Relaxed structures from a DFT study of F on O's site in amorphous In-Ga-Zn oxide (In:Ga:Zn = 3:1:1)

They can include metastable forms and reference structures, such as a clean host or a free molecule. Learned potentials proposed many of the starting structures, and made any amorphous part.

A periodic cell (FGa14In42O97Zn14, charge +1), relaxed in r2SCAN:
168
Lattice="13.011 0 0 0 13.011 0 0 0 13.011" pbc="T T T"
Zn 1.029 8.179 0.115
O 5.106 9.779 0.153
In 6.13 0.915 0.532
In 1.336 2.898 0.479
O 12.528 9.435 0.465
In 8.83 11.349 0.735
O 2.529 4.703 0.765
Ga 3.619 10.784 0.842
In 11.151 3.338 0.863
Zn 6.555 8.707 0.933
O 12.808 0.264 1.031
In 4.317 3.577 1.06
O 6.189 5.128 1.125
In 0.266 11.288 1.218
In 7.577 3.53 1.312
Zn 10.918 8.79 1.328
O 10.051 1.599 1.502
O 9.466 4.556 1.528
O 2.246 11.825 1.522
O 4.854 12.368 1.531
O 8.026 9.676 1.726
O 7.641 12.853 1.656
O 10.645 11.357 1.802
O 5.8 2.441 1.91
O 12.906 3.124 1.93
O 1.275 7.572 1.915
O 2.669 2.225 2.061
Zn 11.296 0.276 2.158
In 2.189 5.876 2.531
O 3.434 9.633 2.509
O 5.952 7.758 2.615
In 3.178 0.276 2.663
Ga 5.787 5.93 2.774
Zn 8.84 1.223 2.924
O 4.101 5.089 2.932
O 10.47 8.732 3.165
O 0.064 10.482 3.165
In 6.255 12.196 3.175
O 8.002 3.113 3.279
In 1.613 9.032 3.446
Ga 4.84 9.008 3.438
In 1.101 2.566 3.643
In 8.163 8.861 3.721
In 10.918 10.71 3.802
In 9.711 4.26 3.885
O 1.5 4.556 3.938
O 11.462 5.331 3.873
O 6.134 10.262 3.929
O 8.75 6.711 4.013
O 11.712 12.775 4.041
Zn 10.679 7.09 4.122
O 4.69 0.203 4.161
O 1.653 0.49 4.231
O 7.717 0.338 4.352
O 9.944 2.156 4.54
O 6.153 5.324 4.462
O 1.751 7.212 4.576
O 8.974 10.662 4.579
In 4.348 4.288 4.942
In 0.508 11.831 4.888
In 0.2 5.715 5.061
In 7.694 2.33 5.202
O 4.38 8.554 5.152
O 3.141 2.551 5.253
O 1.498 10.04 5.364
O 0.006 2.474 5.536
In 11.329 1.084 5.644
Ga 4.472 1.24 5.626
Ga 8.296 12.033 5.568
In 7.594 6.214 5.733
O 11.939 7.372 5.695
O 8.576 4.248 5.765
O 7.381 8.42 5.762
O 11.709 10.649 5.881
O 5.7 2.63 5.969
In 5.71 9.845 6.144
In 2.985 7.543 6.307
In 1.701 1.346 6.426
O 3.63 5.495 6.444
O 6.71 11.719 6.418
In 12.998 9.056 6.453
O 9.775 12.662 6.531
O 0.14 12.968 6.774
O 3.551 0.375 6.999
O 10.944 4.757 7.048
O 0.686 5.21 7.01
O 8.048 2.048 7.287
Ga 9.481 3.654 7.312
O 9.011 6.739 7.385
Ga 10.619 11.021 7.368
O 10.802 2.186 7.492
In 12.549 3.524 7.5
O 6.544 5.436 7.458
In 11.116 6.716 7.542
O 1.379 8.048 7.568
O 4.05 10.354 7.608
In 8.296 8.636 7.794
In 2.497 4.565 7.919
O 11.294 9.006 7.898
In 6.455 3.358 7.964
O 4.271 7.521 8.04
O 1.489 2.692 8.063
O 9.001 10.512 8.126
O 6.416 9.447 8.177
Zn 6.943 11.357 8.311
Ga 3.636 12.024 8.291
In 9.449 0.816 8.386
Ga 5.062 5.942 8.485
O 4.511 4.12 8.779
Zn 0.047 12.62 8.752
O 8.533 4.029 8.886
Ga 4.623 9.103 8.932
O 11.062 12.084 8.87
O 1.982 12.004 9.172
O 7.973 12.659 9.342
In 8.061 5.946 9.387
O 5.24 12.121 9.393
O 11.953 6.877 9.526
O 12.401 3.744 9.617
O 2.325 5.769 9.618
In 1.417 7.685 9.609
Ga 11.535 8.706 9.691
Zn 6.343 0.618 9.825
O 8.857 7.806 9.771
O 6.342 2.488 9.958
O 6.094 6.3 9.975
O 3.352 1.812 10.106
O 2.98 9.023 10.126
O 12.797 0.926 10.164
In 1.329 2.372 10.19
O 9.519 1.745 10.33
O 0.177 9.379 10.257
Zn 11.317 2.359 10.358
In 9.431 11.509 10.358
O 5.408 9.125 10.633
Ga 4.649 2.961 10.678
Zn 8.162 3.11 10.846
O 10.478 9.72 10.831
In 1.935 10.771 10.89
In 12.595 5.341 10.984
In 5.715 10.996 11.403
O 8.072 5.006 11.524
O 1.189 3.968 11.607
In 8.638 8.635 11.63
Zn 3.333 0.583 11.73
In 2.7 5.534 11.744
O 0.968 6.869 11.676
O 7.863 10.565 11.745
F 6.582 12.891 11.749
O 4.556 4.396 11.826
Ga 3.977 8.695 11.846
Zn 12.047 10.247 11.793
O 0.291 11.687 11.934
O 3.709 11.727 11.894
In 6.022 5.975 12.04
Ga 12.837 0.509 12.155
O 1.551 1.311 12.173
O 9.943 12.324 12.203
O 11.576 1.972 12.282
O 11.182 4.898 12.412
O 4.124 6.975 12.37
Zn 9.598 1.191 12.467
O 4.608 1.89 12.463
O 7.86 2.217 12.704
O 2.453 9.538 12.701
O 7.382 7.394 12.766
In 9.396 5.915 12.917
O 10.131 7.82 12.898

A periodic cell (FGa14In42O97Zn14, charge +1), relaxed in HSE06:
168
Lattice="13.011 0 0 0 13.011 0 0 0 13.011" pbc="T T T"
Zn 1.043 8.171 0.118
O 5.097 9.792 0.152
In 6.133 0.929 0.544
In 1.36 2.916 0.483
O 12.539 9.437 0.463
In 8.808 11.342 0.75
In 11.162 3.304 0.841
O 2.563 4.702 0.761
Ga 3.624 10.794 0.843
Zn 6.543 8.702 0.946
O 12.795 0.215 1.011
In 4.336 3.581 1.053
O 6.182 5.127 1.126
In 0.307 11.271 1.203
In 7.585 3.548 1.325
Zn 10.93 8.78 1.327
O 10.065 1.587 1.518
O 9.487 4.531 1.505
O 2.263 11.853 1.5
O 4.856 12.394 1.541
O 8.008 9.681 1.744
O 7.622 12.849 1.667
O 10.6 11.355 1.828
O 5.815 2.461 1.902
O 12.908 3.085 1.907
O 1.32 7.571 1.921
O 2.669 2.231 2.067
Zn 11.3 0.241 2.152
In 2.2 5.867 2.527
O 3.419 9.673 2.534
O 5.866 7.757 2.594
In 3.173 0.288 2.663
Ga 5.764 5.937 2.768
Zn 8.811 1.19 2.902
O 4.091 5.085 2.963
O 10.524 8.738 3.168
O 0.09 10.498 3.15
In 6.231 12.204 3.186
O 8.038 3.089 3.275
In 1.611 9.033 3.453
Ga 4.821 9.024 3.452
In 1.098 2.572 3.639
In 8.159 8.908 3.744
In 10.938 10.703 3.805
In 9.782 4.14 3.897
O 1.418 4.571 3.884
O 11.423 5.324 3.913
O 6.126 10.271 3.93
O 8.702 6.836 4.019
Zn 10.638 7.085 4.13
O 11.726 12.759 4.057
O 4.677 0.222 4.158
O 1.655 0.501 4.23
O 7.699 0.333 4.364
O 6.171 5.327 4.442
O 9.949 2.102 4.558
O 1.736 7.224 4.589
O 8.996 10.668 4.588
In 0.516 11.836 4.887
In 4.39 4.297 4.964
In 0.192 5.734 5.061
In 7.705 2.326 5.202
O 4.359 8.581 5.166
O 3.149 2.58 5.263
O 1.464 10.04 5.363
O 0.004 2.467 5.531
Ga 4.462 1.257 5.622
Ga 8.299 12.031 5.569
In 11.348 1.06 5.661
O 8.614 4.25 5.737
In 7.605 6.223 5.715
O 11.927 7.361 5.71
O 7.355 8.437 5.793
O 11.706 10.641 5.896
O 5.715 2.627 5.963
In 5.708 9.841 6.157
In 2.98 7.544 6.307
In 1.702 1.365 6.421
O 3.612 5.501 6.428
O 6.721 11.697 6.418
In 12.987 9.045 6.455
O 9.769 12.66 6.542
O 0.155 12.977 6.766
O 3.545 0.387 6.992
O 0.691 5.181 6.979
O 10.939 4.758 7.125
O 8.057 2.066 7.282
Ga 9.476 3.653 7.314
O 6.527 5.423 7.403
O 8.993 6.75 7.389
Ga 10.612 11.017 7.374
O 10.806 2.182 7.487
In 12.55 3.526 7.505
In 11.091 6.726 7.548
O 1.376 8.044 7.564
O 4.057 10.364 7.611
In 8.268 8.637 7.802
In 2.495 4.575 7.91
O 11.302 8.989 7.904
In 6.46 3.372 7.96
O 1.495 2.703 8.059
O 4.26 7.514 8.05
O 9.007 10.491 8.136
O 6.405 9.45 8.193
Zn 6.936 11.359 8.314
Ga 3.643 12.035 8.286
In 9.451 0.817 8.383
Ga 5.084 5.945 8.462
Zn 0.054 12.619 8.75
O 4.512 4.136 8.758
O 8.503 4.043 8.869
Ga 4.611 9.106 8.929
O 11.055 12.081 8.873
O 1.994 11.993 9.168
O 7.992 12.653 9.341
In 8.086 5.95 9.401
O 5.246 12.133 9.388
O 11.923 6.86 9.534
O 12.429 3.729 9.625
O 2.279 5.757 9.612
In 1.424 7.689 9.603
Ga 11.533 8.692 9.694
Zn 6.371 0.613 9.838
O 8.847 7.809 9.776
O 6.335 2.49 9.944
O 6.12 6.272 9.954
O 3.342 1.84 10.125
O 2.966 9.027 10.124
O 12.825 0.928 10.166
In 1.33 2.388 10.191
O 9.519 1.764 10.309
O 0.177 9.356 10.252
Zn 11.33 2.339 10.357
In 9.425 11.485 10.361
O 5.379 9.143 10.631
Ga 4.655 2.971 10.674
Zn 8.158 3.114 10.848
O 10.483 9.71 10.838
In 1.952 10.777 10.883
In 12.618 5.337 10.969
In 5.71 10.993 11.405
O 8.104 5.024 11.521
O 1.204 3.973 11.615
In 8.629 8.621 11.635
Zn 3.333 0.602 11.745
In 2.705 5.533 11.73
O 0.976 6.862 11.672
O 7.85 10.541 11.734
O 4.566 4.408 11.81
Ga 3.97 8.704 11.847
Zn 12.073 10.233 11.78
F 6.569 12.885 11.768
O 0.31 11.681 11.912
O 3.713 11.736 11.883
In 6.021 5.989 12.023
Ga 12.858 0.502 12.154
O 1.549 1.33 12.188
O 9.881 12.308 12.207
O 11.562 1.937 12.276
O 4.12 6.976 12.327
O 11.225 4.88 12.409
Zn 9.591 1.179 12.47
O 4.621 1.906 12.472
O 7.864 2.232 12.72
O 7.342 7.415 12.743
O 2.457 9.548 12.699
In 9.447 5.883 12.902
O 10.098 7.803 12.917

A periodic cell (FGa14In42O97Zn14, charge -1), relaxed in r2SCAN:
168
Lattice="13.011 0 0 0 13.011 0 0 0 13.011" pbc="T T T"
In 6.195 0.71 0.211
Zn 1.032 8.237 0.175
O 12.504 9.531 0.441
O 5.089 9.852 0.358
In 1.439 3.075 0.509
Ga 3.629 11.021 0.722
O 2.673 4.828 0.817
In 8.853 11.326 0.84
In 11.15 3.309 0.858
Zn 6.556 8.706 1.013
O 12.954 0.23 1.126
In 4.408 3.529 1.089
O 6.261 5.052 1.174
In 7.617 3.376 1.258
In 0.424 11.251 1.287
Zn 11.098 8.632 1.385
O 10.096 1.542 1.524
O 9.464 4.486 1.526
O 4.738 12.467 1.572
O 5.906 2.233 1.695
O 7.659 12.817 1.718
O 8.06 9.627 1.786
O 10.671 11.389 1.83
O 12.919 3.177 1.873
O 0.896 7.495 1.974
O 2.381 11.422 2.033
O 2.741 2.283 2.058
Zn 11.387 0.26 2.205
In 2.388 6.14 2.58
O 3.357 8.351 2.627
In 3.174 0.334 2.797
Ga 5.911 5.857 2.841
O 6.21 7.699 2.763
Zn 8.832 1.19 2.928
O 4.203 5.059 2.999
O 10.526 8.666 3.192
O 0.039 10.474 3.222
In 6.174 12.271 3.192
O 7.96 3.114 3.286
Ga 4.849 8.782 3.525
In 1.529 8.973 3.466
In 1.043 2.69 3.583
In 8.237 8.743 3.713
In 10.959 10.686 3.816
In 9.654 4.29 3.9
O 1.596 4.638 3.874
O 5.843 10.315 3.912
O 11.481 5.258 3.951
O 1.474 0.642 4.053
O 8.844 6.583 4.07
O 11.713 12.752 4.087
O 4.734 0.382 4.245
Zn 10.763 7.046 4.192
O 7.719 0.322 4.377
O 9.909 2.147 4.538
O 8.988 10.616 4.517
O 6.22 5.31 4.554
O 1.697 7.229 4.705
In 0.592 11.887 4.949
In 4.396 4.247 5.011
In 0.247 5.679 5.074
In 7.668 2.315 5.219
O 4.519 8.423 5.3
O 1.522 10.053 5.367
O 3.183 2.564 5.54
O 12.938 2.61 5.498
Ga 8.353 11.997 5.512
In 11.301 1.101 5.65
O 8.586 4.225 5.83
In 7.637 6.214 5.806
O 11.955 7.347 5.778
O 7.474 8.427 5.769
Ga 4.431 1.115 5.928
O 11.729 10.617 5.909
O 5.721 2.712 5.976
In 5.736 9.848 6.162
In 1.548 1.46 6.348
O 2.826 12.85 6.312
In 3.023 7.535 6.384
O 6.832 11.617 6.424
O 3.693 5.515 6.508
In 0.03 9.043 6.472
O 9.777 12.613 6.554
O 12.968 0.058 6.756
O 0.723 5.205 7.039
O 10.926 4.797 7.218
O 8.026 2.013 7.318
Ga 9.481 3.648 7.369
O 9.056 6.742 7.442
Ga 10.685 11.008 7.413
O 10.787 2.199 7.516
In 12.532 3.566 7.557
O 6.58 5.514 7.559
O 1.425 8.07 7.607
O 4.83 0.519 7.68
In 11.159 6.766 7.656
O 4.179 10.464 7.683
In 6.426 3.398 7.934
In 2.54 4.533 7.934
In 8.333 8.607 7.869
Ga 3.442 12.139 7.917
O 11.38 9.05 7.992
O 1.449 2.699 8.083
O 4.289 7.627 8.172
O 6.472 9.444 8.227
O 9.074 10.48 8.234
Zn 7.131 11.28 8.293
In 9.428 0.787 8.386
Ga 5.065 6.025 8.569
Zn 0.065 12.698 8.742
O 4.545 4.182 8.822
O 8.517 4.001 8.935
O 11.063 12.114 8.901
Zn 6.102 0.669 9.112
Ga 4.71 9.252 9.067
O 1.968 12.051 9.103
In 8.05 5.922 9.448
O 7.872 12.667 9.386
O 2.393 5.784 9.634
O 11.985 6.938 9.624
In 1.581 7.732 9.642
O 12.431 3.769 9.694
O 8.84 7.782 9.847
Ga 11.73 8.811 9.802
F 5.229 12.033 9.773
O 6.335 2.431 9.9
O 6.112 6.396 10.047
O 3.313 1.923 10.094
O 12.853 0.955 10.201
In 1.31 2.47 10.23
O 3.095 9.099 10.206
O 0.379 9.425 10.189
O 9.58 1.662 10.323
In 9.435 11.485 10.341
Zn 11.35 2.335 10.375
Ga 4.69 2.997 10.666
Zn 8.137 2.994 10.792
O 5.482 9.473 10.794
O 10.563 9.726 10.886
In 1.901 10.812 10.862
In 12.634 5.42 11.039
O 8.052 4.946 11.56
Zn 3.329 0.692 11.684
O 1.236 4.082 11.651
O 1.041 6.936 11.708
In 8.751 8.612 11.714
In 5.955 11.291 11.738
O 4.606 4.447 11.821
In 2.784 5.624 11.786
Ga 4.071 8.847 11.94
O 8.067 10.571 11.877
O 0.31 11.736 11.987
O 3.498 11.844 12
In 6.061 5.993 12.1
Zn 11.672 10.726 12.124
Ga 12.933 0.553 12.239
O 1.574 1.44 12.237
O 10.175 12.208 12.197
O 11.601 1.926 12.314
O 4.649 1.949 12.378
O 11.187 4.861 12.4
O 4.213 7.086 12.37
Zn 9.707 1.092 12.46
O 7.976 2.093 12.617
O 7.422 7.408 12.832
O 2.466 9.592 12.778
In 9.39 5.853 12.929
O 10.205 7.725 12.968

A periodic cell (FGa14In42O97Zn14, charge -1), relaxed in HSE06:
168
Lattice="13.011 0 0 0 13.011 0 0 0 13.011" pbc="T T T"
In 6.198 0.713 0.213
Zn 1.037 8.233 0.167
O 12.503 9.534 0.44
O 5.077 9.867 0.356
In 1.451 3.089 0.507
Ga 3.638 11.055 0.707
In 11.154 3.277 0.845
O 2.703 4.818 0.813
In 8.823 11.31 0.852
Zn 6.541 8.706 1.032
O 12.937 0.183 1.104
In 4.417 3.52 1.064
O 6.237 5.05 1.185
In 7.613 3.394 1.268
In 0.457 11.231 1.267
Zn 11.095 8.628 1.381
O 10.105 1.529 1.532
O 9.477 4.464 1.506
O 4.742 12.489 1.581
O 5.914 2.248 1.68
O 7.648 12.805 1.732
O 12.921 3.144 1.849
O 8.04 9.626 1.819
O 10.63 11.366 1.839
O 0.913 7.483 1.97
O 2.389 11.472 2
O 2.742 2.286 2.051
Zn 11.381 0.218 2.187
In 2.372 6.125 2.585
O 3.334 8.388 2.659
In 3.178 0.352 2.797
Ga 5.879 5.87 2.845
O 6.167 7.706 2.774
Zn 8.817 1.179 2.918
O 4.176 5.09 3.045
O 10.55 8.663 3.197
O 0.051 10.474 3.2
In 6.157 12.28 3.202
O 7.985 3.1 3.285
Ga 4.829 8.801 3.548
In 1.506 8.954 3.482
In 1.026 2.684 3.569
In 8.249 8.749 3.73
O 1.524 4.639 3.833
In 10.968 10.674 3.814
In 9.681 4.24 3.912
O 5.809 10.341 3.93
O 11.458 5.251 3.982
O 1.478 0.649 4.052
O 8.829 6.632 4.08
O 11.715 12.737 4.09
O 4.727 0.398 4.246
Zn 10.748 7.045 4.216
O 7.712 0.32 4.387
O 6.235 5.301 4.541
O 9.006 10.609 4.527
O 9.913 2.128 4.552
O 1.683 7.223 4.716
In 0.58 11.892 4.936
In 4.427 4.252 5.033
In 0.239 5.68 5.079
In 7.686 2.311 5.226
O 4.501 8.447 5.323
O 1.478 10.058 5.364
O 12.939 2.598 5.489
Ga 8.361 11.993 5.506
O 3.204 2.581 5.556
In 11.311 1.09 5.651
O 8.612 4.228 5.82
In 7.641 6.214 5.794
O 11.954 7.337 5.801
O 7.458 8.429 5.774
Ga 4.433 1.122 5.936
O 11.717 10.601 5.915
O 5.747 2.716 5.983
In 5.736 9.853 6.169
In 1.554 1.476 6.335
O 2.835 12.882 6.324
In 3.021 7.527 6.384
O 6.851 11.598 6.423
O 3.679 5.516 6.5
In 0.023 9.037 6.486
O 9.776 12.612 6.557
O 12.981 0.061 6.739
O 0.727 5.176 7.018
O 8.048 2.03 7.321
O 10.926 4.796 7.283
Ga 9.482 3.645 7.374
O 9.05 6.754 7.438
Ga 10.679 11.006 7.411
O 10.797 2.197 7.508
O 6.577 5.517 7.535
In 12.534 3.564 7.564
O 1.43 8.065 7.602
O 4.847 0.515 7.677
In 11.142 6.771 7.67
O 4.194 10.48 7.69
In 6.436 3.414 7.931
In 2.539 4.537 7.93
In 8.312 8.601 7.864
Ga 3.448 12.148 7.914
O 11.4 9.041 8.002
O 1.452 2.706 8.076
O 4.279 7.621 8.188
O 6.468 9.439 8.228
O 9.083 10.453 8.233
Zn 7.149 11.272 8.287
In 9.442 0.788 8.384
Ga 5.078 6.028 8.559
Zn 0.076 12.702 8.732
O 4.547 4.195 8.804
O 8.498 4.018 8.925
O 11.053 12.111 8.898
Zn 6.125 0.672 9.109
Ga 4.707 9.26 9.068
O 1.975 12.039 9.097
O 7.907 12.657 9.375
In 8.058 5.926 9.452
O 2.367 5.777 9.629
O 11.949 6.925 9.639
In 1.612 7.737 9.633
O 12.454 3.762 9.7
O 8.816 7.783 9.843
Ga 11.743 8.8 9.81
F 5.274 12.045 9.786
O 6.331 2.444 9.884
O 6.126 6.368 10.039
O 3.305 1.952 10.105
O 12.874 0.961 10.193
In 1.311 2.482 10.229
O 3.096 9.11 10.202
O 0.396 9.4 10.184
O 9.582 1.684 10.304
In 9.439 11.459 10.339
Zn 11.365 2.324 10.376
Ga 4.694 3.009 10.658
Zn 8.136 2.998 10.792
O 5.466 9.497 10.795
O 10.569 9.714 10.887
In 1.898 10.811 10.855
In 12.654 5.417 11.028
O 8.077 4.97 11.562
Zn 3.327 0.713 11.692
O 1.25 4.087 11.655
O 1.049 6.926 11.699
In 8.736 8.59 11.711
O 4.614 4.461 11.806
In 2.79 5.624 11.778
In 5.972 11.291 11.752
Ga 4.065 8.864 11.94
O 8.074 10.543 11.885
O 0.302 11.732 11.959
O 3.476 11.859 11.992
In 6.057 6.009 12.093
Zn 11.655 10.738 12.137
Ga 12.945 0.546 12.234
O 1.565 1.456 12.244
O 10.14 12.193 12.195
O 11.592 1.898 12.31
O 4.205 7.094 12.334
O 4.661 1.964 12.374
O 11.229 4.844 12.405
Zn 9.697 1.082 12.454
O 7.98 2.111 12.629
O 7.378 7.435 12.816
O 2.46 9.603 12.77
In 9.44 5.819 12.912
O 10.166 7.71 12.984

A periodic cell (Ga14In42O98Zn14), relaxed in r2SCAN:
168
Lattice="13.011 0 0 0 13.011 0 0 0 13.011" pbc="T T T"
Zn 0.913 8.184 0.127
O 5.082 9.806 0.182
In 6.351 0.697 0.398
O 12.445 9.513 0.428
In 1.419 2.886 0.527
In 11.181 3.313 0.812
In 8.874 11.294 0.77
O 2.49 4.795 0.859
Zn 6.547 8.729 0.906
Ga 3.552 10.74 0.852
In 7.603 3.533 1.042
O 12.92 0.292 1.075
In 0.339 11.29 1.241
O 5.746 2.422 1.29
In 4.294 3.807 1.315
O 6.128 5.152 1.255
Zn 10.922 8.739 1.328
O 10.147 1.551 1.46
O 9.543 4.537 1.556
O 2.299 11.836 1.645
O 4.898 12.448 1.609
O 8.098 9.592 1.684
O 7.71 12.77 1.713
O 10.68 11.411 1.819
O 12.927 3.144 1.911
O 1.133 7.584 1.964
O 2.755 2.303 2.13
Zn 11.394 0.295 2.201
O 3.392 9.571 2.517
In 2.119 5.936 2.649
O 5.979 7.819 2.607
In 3.257 0.331 2.771
Zn 8.844 1.224 2.822
Ga 5.812 6.015 2.867
O 4.085 5.161 3.048
O 7.944 3.061 3.075
O 10.535 8.746 3.168
O 0.089 10.524 3.196
In 6.223 12.287 3.295
Ga 4.842 9.043 3.423
In 1.579 9.026 3.489
In 0.997 2.571 3.645
In 8.168 8.88 3.712
In 9.725 4.271 3.753
In 10.957 10.72 3.811
O 11.489 5.363 3.863
O 6.139 10.285 3.907
O 1.507 4.522 4.014
O 8.763 6.778 3.966
Zn 10.7 7.111 4.147
O 11.732 12.791 4.081
O 1.624 0.572 4.2
O 4.737 0.356 4.317
O 7.785 0.358 4.357
O 9.969 2.188 4.443
O 6.147 5.462 4.544
O 1.771 7.193 4.607
O 9.003 10.662 4.559
In 0.538 11.865 4.936
In 4.39 4.27 5.02
In 7.78 2.407 5.094
In 0.17 5.701 5.115
O 4.424 8.5 5.119
O 1.488 10.04 5.403
O 13 2.503 5.561
O 5.823 2.812 5.646
Ga 8.32 12.028 5.556
In 11.307 1.116 5.663
O 3.263 2.576 5.708
O 8.701 4.325 5.668
In 7.674 6.228 5.723
O 11.946 7.386 5.743
O 7.413 8.428 5.787
O 11.709 10.641 5.91
Ga 4.616 1.172 6.037
In 5.721 9.794 6.142
In 1.697 1.345 6.436
In 3.046 7.595 6.359
O 6.725 11.653 6.354
O 3.705 5.544 6.507
In 13.007 9.064 6.525
O 9.762 12.682 6.549
O 0.08 12.996 6.772
O 3.247 12.985 6.784
O 11.01 4.787 7.027
O 0.692 5.195 7.042
O 8.21 2.246 7.23
Ga 9.529 3.706 7.328
O 9.036 6.789 7.374
Ga 10.65 11.052 7.399
O 10.849 2.175 7.518
O 6.654 5.295 7.506
O 3.956 10.108 7.52
In 12.564 3.503 7.552
In 11.139 6.732 7.609
O 1.406 8.001 7.585
O 5.487 1.222 7.707
In 6.32 3.121 7.787
In 8.295 8.689 7.825
In 2.488 4.544 7.869
O 11.338 9.017 7.981
O 1.518 2.663 8.139
O 4.372 7.481 8.111
O 6.419 9.5 8.191
O 9.027 10.55 8.16
Ga 3.459 11.787 8.163
Zn 6.772 11.481 8.277
In 9.372 0.849 8.377
Ga 5.129 5.884 8.449
O 4.452 4.126 8.736
Zn 0.047 12.606 8.762
O 11.07 12.106 8.896
Ga 4.675 9.095 8.984
O 8.974 4.107 9.102
In 8.046 5.887 9.21
O 1.878 11.846 9.167
O 5.018 11.871 9.306
O 7.835 12.72 9.345
Zn 5.923 0.676 9.576
O 11.916 6.884 9.594
In 1.471 7.633 9.632
O 12.454 3.728 9.656
O 2.295 5.684 9.658
O 8.669 7.774 9.782
Ga 11.613 8.749 9.796
O 6.436 2.646 9.951
O 6.13 6 10.036
O 12.94 0.924 10.198
In 1.433 2.393 10.248
O 3.031 8.966 10.17
O 9.616 1.622 10.344
O 3.522 1.912 10.33
Zn 11.391 2.291 10.321
O 0.269 9.302 10.266
In 9.318 11.5 10.259
Ga 4.748 3.265 10.405
O 5.461 9.145 10.695
Zn 8.206 2.994 10.829
O 10.42 9.715 10.822
In 1.817 10.656 10.925
In 12.592 5.331 10.992
In 5.619 11.108 11.366
O 5.64 0.196 11.578
Zn 3.493 0.44 11.577
In 8.564 8.668 11.616
O 1.199 3.943 11.686
O 0.958 6.831 11.721
In 2.688 5.518 11.806
O 7.817 10.663 11.78
Ga 4.002 8.682 11.879
O 3.499 11.598 11.949
O 4.521 4.224 11.959
Zn 11.615 10.657 12.038
O 0.242 11.684 11.975
O 7.931 4.675 12.07
In 6.032 5.887 12.123
Ga 12.998 0.526 12.186
O 1.74 1.288 12.228
O 10.104 12.126 12.158
O 11.682 1.937 12.267
O 4.163 6.928 12.341
Zn 9.785 1.053 12.431
O 11.15 4.883 12.386
O 8.018 1.941 12.664
O 7.362 7.381 12.75
O 2.422 9.429 12.769
O 10.097 7.828 12.876
In 9.4 5.923 12.964
